Relaxed structures from a DFT study of O2 on Se's site in free-standing monolayer 1T-HfSe2

They can include metastable forms and reference structures, such as a clean host or a free molecule. Learned potentials proposed many of the starting structures, and made any amorphous part.

A slab (Hf36O2Se71), relaxed in HSE06:
109
Lattice="22.623 0 0 -11.3115 19.5921 0 0 0 19" pbc="T T F"
Se 1.978 1.017 7.587
Se 20.652 0.986 7.649
Se 0.041 4.406 7.595
Se 5.705 1.083 7.749
Se 3.784 4.329 7.7
Se 14.992 4.377 7.73
Se -1.907 7.608 7.74
Se 1.898 7.62 7.737
Se 16.978 7.622 7.734
Se 15.083 10.907 7.75
Se -7.519 17.383 7.744
Se 11.315 17.448 7.739
Se 9.451 1.097 7.813
Se 7.563 4.348 7.789
Se 18.895 4.273 7.815
Se 11.269 4.374 7.778
Se 5.66 7.606 7.767
Se 9.413 7.621 7.784
Se 13.152 7.649 7.751
Se -3.755 10.887 7.76
Se 0.005 10.874 7.771
Se 3.771 10.875 7.78
Se 7.535 10.887 7.775
Se 11.292 10.913 7.765
Se -1.87 14.144 7.786
Se 1.891 14.136 7.79
Se 5.662 14.14 7.782
Se -5.642 14.15 7.771
Se 9.425 14.192 7.782
Se 13.196 14.17 7.762
Se -3.747 17.409 7.783
Se 0.023 17.407 7.803
Se 3.779 17.383 7.791
Se 13.247 1.095 7.851
Se 17.004 1.095 7.889
Se 7.547 17.56 7.905
Hf 0.019 0.146 9.213
Hf 1.766 3.172 9.168
Hf 16.897 3.395 9.182
Hf 0.004 6.47 9.245
Hf -1.712 3.062 9.319
Hf 5.603 3.255 9.294
Hf 13.082 3.351 9.273
Hf -3.749 6.513 9.319
Hf 3.751 6.488 9.279
Hf 7.518 6.532 9.347
Hf 15.061 6.616 9.285
Hf -5.645 9.812 9.29
Hf -1.871 9.771 9.323
Hf 1.887 9.769 9.331
Hf 5.641 9.79 9.334
Hf 9.409 9.828 9.328
Hf 13.185 9.85 9.296
Hf 0.009 13.034 9.347
Hf -7.543 13.089 9.322
Hf -3.762 13.058 9.333
Hf 7.553 13.082 9.331
Hf 11.302 13.119 9.324
Hf -5.656 16.324 9.333
Hf -1.874 16.315 9.347
Hf 5.736 16.334 9.332
Hf -9.451 16.367 9.308
Hf 9.415 16.425 9.32
Hf -7.531 19.581 9.253
Hf -3.76 19.575 9.338
Hf 9.368 3.255 9.391
Hf 11.28 6.594 9.362
Hf 3.787 13.057 9.352
Hf 1.902 16.277 9.377
Hf 3.809 19.479 9.351
Hf 0.023 19.57 9.355
Hf 18.9 0.324 9.688
O 0.092 2.14 9.855
O 19.772 1.961 10.417
Se 3.684 2.175 10.799
Se -1.85 5.337 10.812
Se 1.851 5.322 10.793
Se 16.919 5.515 10.826
Se 0 8.646 10.849
Se -9.445 18.583 10.816
Se 7.51 2.171 10.903
Se 11.359 2.194 10.907
Se 5.623 5.418 10.87
Se 9.415 5.456 10.91
Se 13.199 5.46 10.866
Se -3.776 8.687 10.865
Se 3.764 8.655 10.871
Se 7.538 8.709 10.892
Se 11.318 8.741 10.891
Se 15.074 8.738 10.856
Se -1.886 11.945 10.888
Se 1.889 11.941 10.894
Se -5.658 11.964 10.872
Se 5.671 11.96 10.894
Se 9.436 11.986 10.89
Se 13.197 11.991 10.874
Se -3.767 15.229 10.894
Se -0.001 15.213 10.912
Se 3.79 15.21 10.904
Se 7.581 15.242 10.904
Se -7.549 15.257 10.877
Se 11.326 15.27 10.882
Se -5.668 18.512 10.868
Se -1.875 18.498 10.907
Se 1.884 18.472 10.921
Se 9.571 18.575 10.91
Se 5.635 18.422 10.954
Se 15.037 2.047 11.084
Se 17.394 2.13 11.413

A slab (Hf36O2Se71), relaxed in HSE06:
109
Lattice="22.623 0 0 -11.3115 19.5921 0 0 0 19" pbc="T T F"
Se 2.007 1.013 7.668
Se 20.693 0.984 7.715
Se 0.057 4.429 7.677
Se 5.714 1.081 7.849
Se 3.787 4.338 7.801
Se 14.937 4.393 7.831
Se -7.51 17.37 7.846
Se 11.326 17.434 7.836
Se 9.445 1.09 7.922
Se 13.203 1.096 7.946
Se 17.004 1.071 7.933
Se 18.887 4.238 7.917
Se 7.549 4.356 7.893
Se 11.279 4.354 7.929
Se -1.903 7.6 7.858
Se 1.895 7.625 7.857
Se 5.656 7.618 7.884
Se 9.41 7.627 7.904
Se 13.149 7.643 7.879
Se 16.967 7.602 7.858
Se -3.761 10.874 7.883
Se 0.003 10.876 7.899
Se 3.769 10.886 7.904
Se 7.533 10.898 7.902
Se 11.293 10.905 7.89
Se 15.081 10.888 7.879
Se -5.64 14.134 7.889
Se -1.871 14.139 7.91
Se 1.891 14.152 7.919
Se 5.658 14.16 7.908
Se 9.426 14.188 7.898
Se 13.198 14.154 7.876
Se -3.744 17.402 7.9
Se 0.017 17.41 7.928
Se 3.774 17.423 7.919
Se 7.556 17.538 7.987
Hf 0.059 0.132 9.29
Hf -1.621 3.108 9.3
Hf 1.819 3.171 9.257
Hf 16.818 3.339 9.265
Hf -7.509 19.572 9.347
Hf 5.633 3.257 9.4
Hf 0.01 6.499 9.374
Hf 3.757 6.495 9.396
Hf 18.855 6.464 9.407
Hf 15.048 6.588 9.418
Hf -5.647 9.788 9.421
Hf -1.886 9.759 9.441
Hf 13.178 9.826 9.433
Hf -7.54 13.068 9.44
Hf 11.304 13.099 9.444
Hf -5.645 16.312 9.443
Hf -9.435 16.35 9.408
Hf 9.433 16.403 9.434
Hf 9.397 3.263 9.487
Hf 13.137 3.28 9.496
Hf 7.521 6.533 9.457
Hf 11.281 6.552 9.472
Hf 1.892 9.786 9.451
Hf 5.646 9.797 9.456
Hf 9.412 9.816 9.456
Hf -3.761 13.047 9.457
Hf 0.008 13.039 9.471
Hf 3.786 13.077 9.472
Hf 7.546 13.089 9.457
Hf -1.872 16.313 9.471
Hf 1.905 16.309 9.496
Hf 5.71 16.371 9.454
Hf -3.757 19.579 9.454
Hf 0.007 19.577 9.483
Hf 3.781 19.569 9.48
Hf 18.92 0.222 9.661
O 0.107 2.145 9.908
O 19.801 1.976 10.509
Se 3.683 2.167 10.896
Se -1.843 5.279 10.892
Se 1.855 5.31 10.896
Se 16.924 5.466 10.93
Se -9.441 18.583 10.909
Se 7.495 2.172 11.007
Se 11.293 2.176 11.049
Se 15.093 2.203 11.033
Se 5.621 5.416 10.981
Se 9.402 5.452 11.029
Se 13.189 5.473 11.01
Se -0.002 8.64 10.974
Se -3.772 8.651 10.975
Se 3.762 8.658 10.99
Se 7.531 8.709 11.013
Se 11.306 8.731 11.012
Se 15.074 8.723 10.985
Se -1.885 11.937 11.009
Se 1.891 11.947 11.018
Se -5.658 11.951 10.994
Se 5.668 11.972 11.017
Se 9.432 11.993 11.01
Se 13.195 11.988 10.997
Se -3.771 15.222 11.014
Se 0.005 15.221 11.033
Se 3.793 15.231 11.027
Se -7.549 15.251 10.986
Se 7.579 15.268 11.014
Se 11.333 15.273 10.992
Se -5.674 18.506 10.976
Se -1.888 18.493 11.031
Se 1.894 18.503 11.044
Se 5.65 18.481 11.042
Se 9.579 18.59 10.986
Se 18.113 2.164 11.332

A slab (Hf36O2Se71, charge -1, net moment 1 μB), relaxed in r2SCAN+rVV10:
109
Lattice="22.5286 0 0 -11.2643 19.5103 0 0 0 19" pbc="T T F"
Se 11.264 17.338 7.737
Se 1.937 1.178 7.846
Se 20.591 1.179 7.847
Se 0 4.419 7.844
Se 9.388 7.575 7.797
Se 13.142 7.575 7.798
Se 11.265 10.842 7.764
Se 7.485 10.854 7.811
Se 15.045 10.854 7.813
Se 9.368 14.1 7.776
Se 13.162 14.099 7.777
Se -7.474 17.371 7.84
Se 7.474 17.372 7.84
Se 5.648 1.107 7.921
Se 9.387 1.059 7.925
Se 13.143 1.059 7.926
Se 16.881 1.107 7.924
Se 7.475 4.299 7.882
Se 11.265 4.294 7.858
Se 15.055 4.299 7.885
Se 5.634 7.601 7.853
Se 16.895 7.601 7.857
Se -3.681 10.818 7.948
Se 3.68 10.819 7.945
Se -5.581 14.098 7.877
Se 5.581 14.099 7.876
Se -3.726 17.35 7.93
Se 3.727 17.351 7.931
Se 3.637 4.294 8.02
Se 18.891 4.294 8.024
Se 0 10.803 8.044
Se -1.844 14.078 7.973
Se 1.844 14.079 7.973
Se 0 17.332 7.959
Se -1.76 7.517 8.112
Se 1.759 7.517 8.111
Hf -0.001 0.111 9.292
Hf 9.385 9.76 9.327
Hf 13.145 9.761 9.329
Hf 11.265 13.025 9.308
Hf -9.404 16.294 9.311
Hf 9.404 16.294 9.311
Hf 3.695 0.051 9.41
Hf 18.832 0.051 9.412
Hf 9.367 3.249 9.439
Hf 13.16 3.249 9.441
Hf 3.754 6.493 9.442
Hf 7.502 6.498 9.379
Hf 11.265 6.499 9.353
Hf 15.027 6.498 9.383
Hf 18.774 6.493 9.445
Hf -5.62 9.75 9.414
Hf 5.621 9.75 9.41
Hf -7.504 13.019 9.365
Hf 7.505 13.019 9.364
Hf -5.645 16.278 9.44
Hf 5.645 16.278 9.44
Hf 7.48 0.014 9.502
Hf 11.264 0.002 9.503
Hf 15.048 0.013 9.504
Hf 5.554 3.274 9.49
Hf 16.974 3.273 9.494
Hf -3.746 12.989 9.486
Hf 3.747 12.989 9.485
Hf -1.882 16.253 9.522
Hf 1.882 16.253 9.522
Hf -1.859 9.671 9.609
Hf 1.86 9.671 9.607
Hf 0 12.967 9.578
Hf -1.587 3.268 9.744
Hf 1.587 3.267 9.744
Hf 0 6.18 9.919
O 0 1.898 10.159
O 0 4.214 10.64
Se 9.409 5.444 10.947
Se 13.119 5.444 10.949
Se 7.554 8.684 10.926
Se 11.264 8.688 10.891
Se 14.974 8.684 10.929
Se 9.411 11.929 10.887
Se 13.118 11.929 10.889
Se -7.562 15.182 10.925
Se 7.562 15.181 10.925
Se 11.265 15.178 10.875
Se -9.451 18.429 10.906
Se 9.452 18.429 10.907
Se 7.509 2.184 11.028
Se 11.264 2.194 11.013
Se 15.019 2.184 11.03
Se 5.732 5.433 11.006
Se 16.797 5.433 11.01
Se -5.686 11.933 10.977
Se 5.686 11.933 10.975
Se -3.79 15.175 11.033
Se 3.791 15.175 11.033
Se -5.673 18.423 11.002
Se 5.673 18.422 11.003
Se 3.695 2.135 11.059
Se 18.835 2.135 11.061
Se -3.853 8.705 11.056
Se 3.854 8.704 11.053
Se -1.909 11.93 11.106
Se 1.91 11.93 11.105
Se 0 15.187 11.088
Se -1.884 18.435 11.058
Se 1.884 18.435 11.058
Se 0.001 8.638 11.204
Se -2.25 5.535 11.263
Se 2.251 5.534 11.261

A slab (Hf36O2Se71, charge -1, net moment 1 μB), relaxed in r2SCAN+rVV10:
109
Lattice="22.5286 0 0 -11.2643 19.5103 0 0 0 19" pbc="T T F"
Se 1.972 0.998 7.437
Se 3.788 4.333 7.53
Se 0.052 4.416 7.461
Se 20.575 0.979 7.557
Se 5.69 1.068 7.587
Se 7.533 4.345 7.631
Se 1.886 7.614 7.62
Se 5.649 7.606 7.631
Se -7.486 17.285 7.623
Se 9.422 1.075 7.678
Se 11.261 4.341 7.713
Se -1.935 7.562 7.702
Se 9.403 7.605 7.678
Se 13.151 7.591 7.727
Se -3.752 10.814 7.717
Se -0.007 10.833 7.698
Se 15.037 10.827 7.715
Se 3.759 10.863 7.688
Se 7.517 10.87 7.689
Se 11.273 10.858 7.699
Se -5.615 14.061 7.69
Se -1.865 14.071 7.706
Se 1.889 14.103 7.725
Se 5.641 14.134 7.736
Se 9.391 14.137 7.712
Se 13.15 14.089 7.683
Se -3.728 17.315 7.669
Se 0.029 17.331 7.724
Se 11.264 17.364 7.653
Se 13.183 1.077 7.773
Se 14.995 4.329 7.814
Se 16.909 7.543 7.761
Se 3.772 17.376 7.785
Se 18.749 4.208 7.898
Se 7.509 17.516 7.884
Se 16.96 1.12 7.953
Hf 1.814 3.173 9.001
Hf 0.019 0.17 9.11
Hf 5.618 3.244 9.123
Hf 0.021 6.456 9.138
Hf 3.753 6.47 9.127
Hf -7.499 19.5 9.097
Hf -1.643 3.094 9.201
Hf 9.377 3.246 9.231
Hf 7.5 6.504 9.196
Hf 1.89 9.746 9.23
Hf 5.631 9.764 9.221
Hf 9.384 9.778 9.238
Hf -5.628 16.25 9.223
Hf -9.407 16.297 9.207
Hf -3.75 19.502 9.201
Hf 13.111 3.26 9.307
Hf 18.795 6.431 9.336
Hf 11.248 6.519 9.267
Hf 15.004 6.531 9.329
Hf -5.618 9.738 9.282
Hf -1.865 9.716 9.267
Hf 13.136 9.778 9.259
Hf -7.508 13.017 9.256
Hf -3.744 12.992 9.266
Hf 0.013 12.99 9.268
Hf 3.78 13.032 9.275
Hf 7.523 13.046 9.262
Hf 11.261 13.054 9.251
Hf -1.864 16.249 9.252
Hf 1.903 16.247 9.317
Hf 5.705 16.324 9.323
Hf 9.384 16.358 9.255
Hf 0.005 19.502 9.273
Hf 16.811 3.286 9.445
Hf 3.77 19.485 9.389
Hf 18.88 0.335 9.707
O 0.174 2.15 9.723
O 19.949 1.891 10.353
Se 3.688 2.172 10.633
Se 1.885 5.297 10.649
Se 7.456 2.169 10.74
Se 5.608 5.393 10.712
Se 3.763 8.613 10.745
Se -5.648 18.443 10.73
Se -9.374 18.515 10.69
Se 11.191 2.161 10.832
Se -1.767 5.303 10.76
Se 9.349 5.422 10.786
Se 0.031 8.605 10.761
Se -3.731 8.658 10.845
Se 7.502 8.661 10.772
Se 11.248 8.69 10.812
Se 15.004 8.711 10.85
Se -5.629 11.923 10.82
Se -1.867 11.901 10.817
Se 1.888 11.893 10.807
Se 5.649 11.908 10.807
Se 9.398 11.933 10.806
Se 13.143 11.942 10.81
Se -7.508 15.199 10.781
Se -3.757 15.172 10.8
Se -0.012 15.155 10.829
Se 7.563 15.183 10.849
Se 11.303 15.202 10.8
Se -1.902 18.421 10.799
Se 13.094 5.444 10.856
Se 16.87 5.523 10.922
Se 3.761 15.153 10.855
Se 1.829 18.402 10.881
Se 9.598 18.468 10.853
Se 14.812 2.133 10.982
Se 5.603 18.376 10.963
Se 17.699 2.068 11.563

A slab (Hf36O2Se71, charge -1, net moment 1 μB), relaxed in HSE06:
109
Lattice="22.623 0 0 -11.3115 19.5921 0 0 0 19" pbc="T T F"
Se 1.978 0.999 7.429
Se 3.795 4.35 7.516
Se 0.04 4.433 7.461
Se 20.654 0.982 7.566
Se 5.709 1.071 7.573
Se 7.559 4.362 7.612
Se 1.888 7.646 7.606
Se 5.667 7.638 7.613
Se -7.52 17.358 7.61
Se 11.308 17.439 7.644
Se 9.459 1.079 7.662
Se 11.305 4.36 7.697
Se -1.948 7.592 7.695
Se 9.439 7.637 7.661
Se 13.205 7.622 7.715
Se -3.771 10.858 7.705
Se -0.011 10.879 7.684
Se 3.771 10.91 7.672
Se 7.545 10.917 7.672
Se 11.318 10.903 7.682
Se 15.099 10.871 7.702
Se -5.641 14.12 7.675
Se -1.875 14.13 7.691
Se 13.204 14.149 7.668
Se 1.896 14.165 7.712
Se 5.663 14.198 7.725
Se 9.427 14.198 7.698
Se -3.746 17.387 7.653
Se 0.029 17.405 7.711
Se 13.24 1.081 7.765
Se 15.054 4.347 7.808
Se 16.979 7.572 7.755
Se 3.789 17.455 7.779
Se 18.825 4.222 7.907
Se 7.539 17.599 7.885
Se 17.034 1.128 7.957
Hf 1.813 3.182 8.989
Hf 0.019 0.173 9.106
Hf 5.635 3.258 9.107
Hf 0.018 6.482 9.133
Hf 3.764 6.496 9.113
Hf -7.531 19.58 9.09
Hf -1.657 3.096 9.22
Hf 9.41 3.26 9.214
Hf 7.527 6.532 9.178
Hf 1.896 9.787 9.216
Hf 5.651 9.805 9.205
Hf 9.42 9.82 9.222
Hf 13.187 9.82 9.246
Hf -7.542 13.072 9.242
Hf 7.552 13.101 9.247
Hf 11.305 13.11 9.235
Hf -5.653 16.317 9.209
Hf -1.873 16.318 9.238
Hf -9.45 16.366 9.194
Hf 9.422 16.428 9.247
Hf -3.768 19.583 9.185
Hf 13.157 3.272 9.297
Hf 11.29 6.546 9.252
Hf 18.872 6.459 9.335
Hf 15.062 6.561 9.323
Hf -5.643 9.78 9.272
Hf -1.875 9.758 9.257
Hf -3.761 13.046 9.252
Hf 0.013 13.045 9.254
Hf 3.794 13.088 9.262
Hf 1.911 16.318 9.306
Hf 5.728 16.394 9.319
Hf 0.004 19.584 9.259
Hf 16.871 3.302 9.448
Hf 3.788 19.571 9.391
Hf 18.963 0.337 9.718
O 0.172 2.155 9.709
O 20.029 1.894 10.365
Se 3.702 2.181 10.622
Se 1.893 5.32 10.64
Se 7.483 2.178 10.725
Se 5.629 5.416 10.696
Se 3.777 8.649 10.731
Se -5.67 18.519 10.719
Se -9.411 18.589 10.684
Se 11.229 2.171 10.818
Se -1.773 5.338 10.763
Se 9.383 5.445 10.771
Se 13.141 5.468 10.846
Se 0.031 8.647 10.752
Se -3.749 8.7 10.839
Se 7.53 8.697 10.756
Se 11.29 8.728 10.797
Se 15.062 8.751 10.84
Se 1.895 11.944 10.794
Se -5.655 11.975 10.808
Se -1.877 11.953 10.805
Se 5.671 11.957 10.793
Se 9.435 11.982 10.792
Se 13.195 11.993 10.797
Se -3.774 15.236 10.787
Se -0.015 15.219 10.817
Se 3.774 15.216 10.846
Se 7.594 15.243 10.841
Se -7.541 15.262 10.768
Se 11.35 15.263 10.789
Se -1.913 18.499 10.785
Se 16.934 5.55 10.921
Se 1.832 18.48 10.873
Se 9.646 18.538 10.853
Se 14.867 2.148 10.976
Se 5.624 18.451 10.966
Se 17.76 2.069 11.571

A slab (Hf36O2Se71, charge -1, net moment 1 μB), relaxed in HSE06:
109
Lattice="22.623 0 0 -11.3115 19.5921 0 0 0 19" pbc="T T F"
Se 11.313 10.891 7.746
Se 11.311 17.42 7.734
Se 11.313 4.313 7.825
Se 5.653 7.634 7.832
Se 9.426 7.609 7.768
Se 13.2 7.609 7.775
Se 16.968 7.634 7.846
Se 7.514 10.901 7.791
Se 15.11 10.9 7.801
Se 9.407 14.163 7.763
Se 13.217 14.161 7.766
Se -7.507 17.445 7.83
Se 7.506 17.448 7.831
Se 5.666 1.109 7.903
Se 9.423 1.059 7.892
Se 13.2 1.061 7.896
Se 16.956 1.112 7.911
Se 1.944 1.189 7.851
Se 20.676 1.19 7.854
Se 7.501 4.315 7.853
Se 15.122 4.317 7.864
Se -0.003 4.441 7.857
Se -3.692 10.858 7.945
Se 3.687 10.859 7.936
Se -5.604 14.153 7.865
Se 5.602 14.156 7.86
Se -3.744 17.419 7.908
Se -0.001 17.399 7.932
Se 3.742 17.421 7.91
Se 3.643 4.309 8.012
Se 18.975 4.311 8.022
Se -0.003 10.84 8.045
Se -1.853 14.13 7.96
Se 1.848 14.131 7.957
Se -1.762 7.545 8.12
Se 1.755 7.545 8.114
Hf 0 0.122 9.299
Hf 11.311 6.523 9.323
Hf 9.422 9.8 9.305
Hf 13.199 9.8 9.312
Hf 7.534 13.073 9.347
Hf 11.311 13.08 9.295
Hf -9.444 16.364 9.302
Hf 9.444 16.364 9.302
Hf 3.711 0.052 9.407
Hf 18.911 0.052 9.412
Hf 9.406 3.26 9.404
Hf 13.216 3.26 9.411
Hf 3.767 6.516 9.43
Hf 7.533 6.522 9.35
Hf 15.089 6.522 9.363
Hf 18.854 6.517 9.444
Hf -5.645 9.789 9.407
Hf 5.643 9.789 9.393
Hf -7.536 13.073 9.355
Hf -5.668 16.345 9.425
Hf 5.667 16.345 9.424
Hf 7.511 0.013 9.477
Hf 11.311 0 9.472
Hf 15.11 0.013 9.482
Hf 5.574 3.285 9.472
Hf 17.047 3.285 9.484
Hf -3.762 13.041 9.479
Hf 3.76 13.041 9.471
Hf -1.89 16.319 9.5
Hf 1.889 16.319 9.499
Hf -1.868 9.706 9.617
Hf 1.866 9.706 9.61
Hf -0.001 13.018 9.571
Hf -1.588 3.284 9.755
Hf 1.588 3.284 9.752
Hf -0.001 6.197 9.933
O 0 1.913 10.16
O 0 4.231 10.65
Se 9.448 5.462 10.917
Se 13.169 5.462 10.924
Se 7.587 8.714 10.904
Se 11.308 8.718 10.869
Se 15.032 8.715 10.916
Se 9.448 11.974 10.871
Se 13.171 11.975 10.876
Se -7.592 15.244 10.915
Se 7.59 15.242 10.911
Se 11.311 15.239 10.866
Se -9.487 18.504 10.905
Se 9.488 18.502 10.907
Se 7.546 2.191 11.002
Se 11.308 2.201 10.981
Se 15.073 2.19 11.01
Se 5.761 5.455 10.987
Se 16.86 5.454 11
Se 3.877 8.734 11.044
Se -5.712 11.982 10.97
Se 5.711 11.979 10.96
Se -3.804 15.239 11.019
Se 3.803 15.236 11.016
Se -5.688 18.497 10.988
Se -1.89 18.512 11.032
Se 1.887 18.511 11.033
Se 5.687 18.495 10.991
Se 3.723 2.141 11.055
Se 18.902 2.14 11.062
Se -3.877 8.736 11.056
Se -1.918 11.981 11.104
Se 1.919 11.979 11.099
Se -0.001 15.252 11.071
Se 0.002 8.672 11.214
Se -2.265 5.548 11.266
Se 2.268 5.548 11.257

A slab (Hf36O2Se71, charge -2), relaxed in r2SCAN+rVV10:
109
Lattice="22.5286 0 0 -11.2643 19.5103 0 0 0 19" pbc="T T F"
Se 18.771 4.341 7.74
Se 1.944 1.047 7.827
Se 16.908 1.045 7.84
Se 20.698 0.989 7.842
Se 0.108 4.346 7.844
Se 11.267 4.313 7.809
Se 15.02 4.319 7.779
Se -1.836 7.601 7.844
Se 9.371 7.599 7.81
Se 13.143 7.589 7.771
Se 16.913 7.599 7.782
Se 11.249 10.849 7.81
Se 15.042 10.851 7.813
Se 9.333 1.038 7.924
Se 13.129 1.043 7.863
Se 7.518 4.339 7.856
Se 1.906 7.588 7.93
Se 5.583 7.576 7.896
Se 3.737 10.847 7.931
Se -3.724 10.872 7.869
Se 0.023 10.852 7.923
Se 7.474 10.861 7.874
Se -1.871 14.119 7.944
Se 1.874 14.093 7.942
Se 5.618 14.103 7.929
Se 9.373 14.139 7.894
Se 13.146 14.083 7.856
Se -5.618 14.162 7.927
Se -0.021 17.323 7.942
Se 3.756 17.317 7.918
Se 7.526 17.32 7.926
Se 3.659 4.26 8.023
Se -3.789 17.364 8.01
Se 11.284 17.464 8.019
Se 5.511 1.028 8.093
Se -7.52 17.478 8.094
Hf -1.788 3.203 9.29
Hf 16.929 3.254 9.314
Hf -3.737 6.476 9.317
Hf 11.264 6.501 9.332
Hf 15.031 6.499 9.316
Hf 13.145 9.761 9.333
Hf 15.042 0.003 9.431
Hf 18.849 0.033 9.411
Hf 9.371 3.245 9.401
Hf 13.144 3.244 9.36
Hf 5.617 3.252 9.443
Hf 0.014 6.428 9.415
Hf 7.5 6.497 9.395
Hf -1.868 9.736 9.437
Hf -5.623 9.759 9.365
Hf 9.384 9.758 9.371
Hf -7.511 13.027 9.405
Hf 11.265 13.022 9.395
Hf -9.395 16.272 9.441
Hf 11.243 0.005 9.457
Hf 3.739 6.426 9.501
Hf 1.875 9.725 9.505
Hf 5.623 9.74 9.456
Hf -3.768 13.025 9.463
Hf -0.008 13.007 9.499
Hf 3.758 13.008 9.498
Hf 7.521 13.026 9.454
Hf -1.912 16.28 9.536
Hf 1.875 16.268 9.495
Hf 5.66 16.28 9.5
Hf 9.446 16.319 9.497
Hf 7.427 0.026 9.579
Hf -5.695 16.32 9.58
Hf 0.157 0.249 9.728
Hf 1.744 2.997 9.728
Hf 3.471 0.166 9.894
O -0.235 2.304 10.148
O 1.771 1.15 10.616
Se 15.05 2.208 10.92
Se 18.811 2.224 10.907
Se -1.906 5.36 10.909
Se 9.422 5.444 10.929
Se 13.158 5.434 10.889
Se 16.898 5.419 10.88
Se -3.773 8.626 10.926
Se 11.283 8.661 10.9
Se 15.015 8.65 10.892
Se 13.139 11.882 10.931
Se 7.592 2.226 11.04
Se 11.3 2.202 10.961
Se 5.692 5.494 11.014
Se -0.025 8.64 11.004
Se 3.764 8.662 11.038
Se 7.543 8.678 10.96
Se -5.643 11.878 10.966
Se -1.894 11.9 11.016
Se 1.876 11.919 11.048
Se 5.65 11.915 11.02
Se 9.399 11.894 10.96
Se -7.519 15.078 11.042
Se 11.23 15.089 11.011
Se 3.76 15.181 11.045
Se 7.523 15.176 11.034
Se 1.891 18.456 11.011
Se 5.647 18.466 10.998
Se 1.815 5.375 11.063
Se -3.759 15.15 11.074
Se 0.006 15.174 11.056
Se -1.855 18.446 11.071
Se 9.395 18.504 11.059
Se -5.655 18.442 11.176
Se 4.044 2.422 11.26
Se -9.463 18.055 11.257

A slab (Hf36O2Se71, charge -2), relaxed in HSE06:
109
Lattice="22.623 0 0 -11.3115 19.5921 0 0 0 19" pbc="T T F"
Se 18.851 4.353 7.726
Se 1.96 1.043 7.847
Se 16.977 1.04 7.835
Se 20.788 0.983 7.85
Se 11.307 4.327 7.807
Se 15.078 4.333 7.764
Se 0.115 4.36 7.845
Se -1.84 7.634 7.83
Se 9.408 7.63 7.805
Se 13.192 7.622 7.759
Se 16.982 7.633 7.762
Se 11.292 10.896 7.808
Se 15.101 10.902 7.808
Se 9.366 1.037 7.943
Se 13.178 1.04 7.866
Se 7.549 4.353 7.861
Se 1.916 7.619 7.925
Se 5.604 7.608 7.895
Se -3.74 10.925 7.864
Se 0.024 10.902 7.92
Se 3.752 10.894 7.929
Se 7.503 10.908 7.873
Se 13.2 14.143 7.866
Se -5.643 14.227 7.944
Se 1.879 14.154 7.949
Se 5.639 14.162 7.933
Se 9.41 14.201 7.901
Se 3.768 17.385 7.925
Se 7.556 17.387 7.933
Se 3.672 4.274 8.03
Se -1.882 14.185 7.959
Se -3.81 17.437 8.041
Se -0.028 17.394 7.96
Se 11.33 17.538 8.037
Se 5.53 1.024 8.117
Se -7.55 17.553 8.12
Hf -1.783 3.206 9.288
Hf 17.005 3.264 9.298
Hf -3.751 6.498 9.295
Hf 11.311 6.526 9.326
Hf 15.094 6.523 9.296
Hf 13.199 9.798 9.327
Hf 15.101 0.003 9.432
Hf 18.924 0.026 9.418
Hf 9.411 3.257 9.411
Hf 13.201 3.256 9.354
Hf 0.013 6.455 9.411
Hf 7.53 6.524 9.394
Hf -5.646 9.796 9.353
Hf -1.878 9.777 9.427
Hf 9.421 9.799 9.368
Hf -7.542 13.078 9.414
Hf 11.311 13.073 9.4
Hf 11.286 0.003 9.474
Hf 5.638 3.267 9.453
Hf 3.751 6.45 9.502
Hf 1.881 9.764 9.5
Hf 5.643 9.779 9.454
Hf -3.786 13.081 9.473
Hf -0.01 13.061 9.506
Hf 3.77 13.061 9.502
Hf 7.549 13.079 9.458
Hf 1.88 16.334 9.508
Hf 5.681 16.345 9.507
Hf 13.186 16.34 9.46
Hf 9.486 16.383 9.511
Hf 7.45 0.029 9.609
Hf -1.925 16.349 9.563
Hf -5.727 16.39 9.611
Hf 0.16 0.248 9.743
Hf 1.748 3.001 9.741
Hf 3.478 0.168 9.922
O -0.234 2.313 10.15
O 1.773 1.152 10.632
Se 15.114 2.22 10.913
Se 18.884 2.236 10.902
Se -1.92 5.387 10.899
Se 16.969 5.442 10.86
Se 9.463 5.471 10.931
Se 13.216 5.458 10.879
Se -3.791 8.657 10.91
Se 11.33 8.695 10.895
Se 15.078 8.682 10.879
Se 13.191 11.925 10.934
Se 11.351 2.216 10.968
Se 5.716 5.52 11.017
Se -0.028 8.677 10.997
Se 3.776 8.7 11.037
Se 7.573 8.714 10.96
Se -5.669 11.917 10.968
Se -1.902 11.942 11.018
Se 9.436 11.939 10.963
Se 5.671 11.961 11.023
Se 11.274 15.145 11.025
Se 7.55 15.235 11.043
Se 1.902 18.533 11.021
Se 5.667 18.543 11.003
Se 7.621 2.244 11.057
Se 1.819 5.405 11.065
Se 1.883 11.965 11.051
Se -7.558 15.133 11.061
Se -3.775 15.204 11.097
Se 0.009 15.231 11.073
Se 3.774 15.241 11.054
Se -1.859 18.524 11.096
Se 9.426 18.58 11.072
Se -5.682 18.519 11.21
Se 4.048 2.441 11.269
Se -9.515 18.131 11.274
